Relaxed structures: CaI2 on GaGeTe

In the stack, the two sheets are strained by up to about 3% to share a cell.

The stack (Ca7Ga18Ge18I14Te18), relaxed in r2SCAN+rVV10:
75
Lattice="12.0032 0 0 -6.0016 10.3951 0 0 0 29.6284" pbc="T T F"
Te 0 2.309 6.974
Te 4 2.309 6.969
Te 8.003 2.31 6.968
Te -2.001 5.775 6.972
Te 2.001 5.775 6.973
Te 6.001 5.776 6.969
Te -4.002 9.241 6.975
Te 0 9.241 6.972
Te 4.002 9.241 6.974
Ga 2.003 1.156 8.259
Ga 6.002 1.158 8.253
Ga 10 1.157 8.259
Ga -0.001 4.62 8.256
Ga 4.003 4.618 8.254
Ga 7.999 4.618 8.253
Ga -2 8.085 8.256
Ga 2 8.085 8.256
Ga 6.001 8.083 8.259
Ge 1.999 1.154 10.682
Ge 6.002 1.156 10.678
Ge 10.004 1.155 10.682
Ge -0.001 4.617 10.681
Ge 4.001 4.619 10.679
Ge 8.001 4.62 10.678
Ge -2.003 8.087 10.681
Ge 2.004 8.086 10.681
Ge 6.001 8.087 10.682
Ge -0.001 0.001 11.49
Ge 4.003 0.004 11.491
Ge 8.002 0.002 11.492
Ge 2.001 3.464 11.493
Ge 6.002 3.464 11.494
Ge 9.999 3.465 11.493
Ge -4.001 6.929 11.49
Ge 0.001 6.93 11.49
Ge 4.003 6.926 11.491
Ga 4.011 0.009 13.911
Ga 7.996 0.004 13.914
Ga 12 0.002 13.903
Ga 2.003 3.466 13.915
Ga 6.002 3.463 13.92
Ga 9.992 3.469 13.915
Ga -3.998 6.924 13.909
Ga 0.002 6.931 13.916
Ga 4.003 6.916 13.91
Te -0.011 2.308 15.187
Te 3.996 2.315 15.21
Te 8 2.305 15.213
Te -1.998 5.78 15.209
Te 2.002 5.772 15.211
Te 6.013 5.777 15.199
Te -4 9.249 15.169
Te 0 9.242 15.21
Te 4.004 9.229 15.176
I 5.46 1.156 19.095
I 1.184 2.649 19.111
I 8.884 4.13 19.095
I 4.584 5.615 19.105
I 0.307 7.099 19.09
I -3.978 8.57 19.133
I 3.736 10.087 19.125
Ca 0.31 0.172 20.86
Ca 8.024 1.658 20.857
Ca 3.741 3.14 20.856
Ca -0.546 4.627 20.852
Ca 7.168 6.104 20.858
Ca 2.879 7.594 20.855
Ca -1.401 9.08 20.855
I 2.884 0.665 22.603
I 10.599 2.153 22.603
I 6.311 3.634 22.603
I 2.024 5.122 22.603
I -2.26 6.603 22.603
I 5.452 8.089 22.603
I 1.166 9.574 22.603
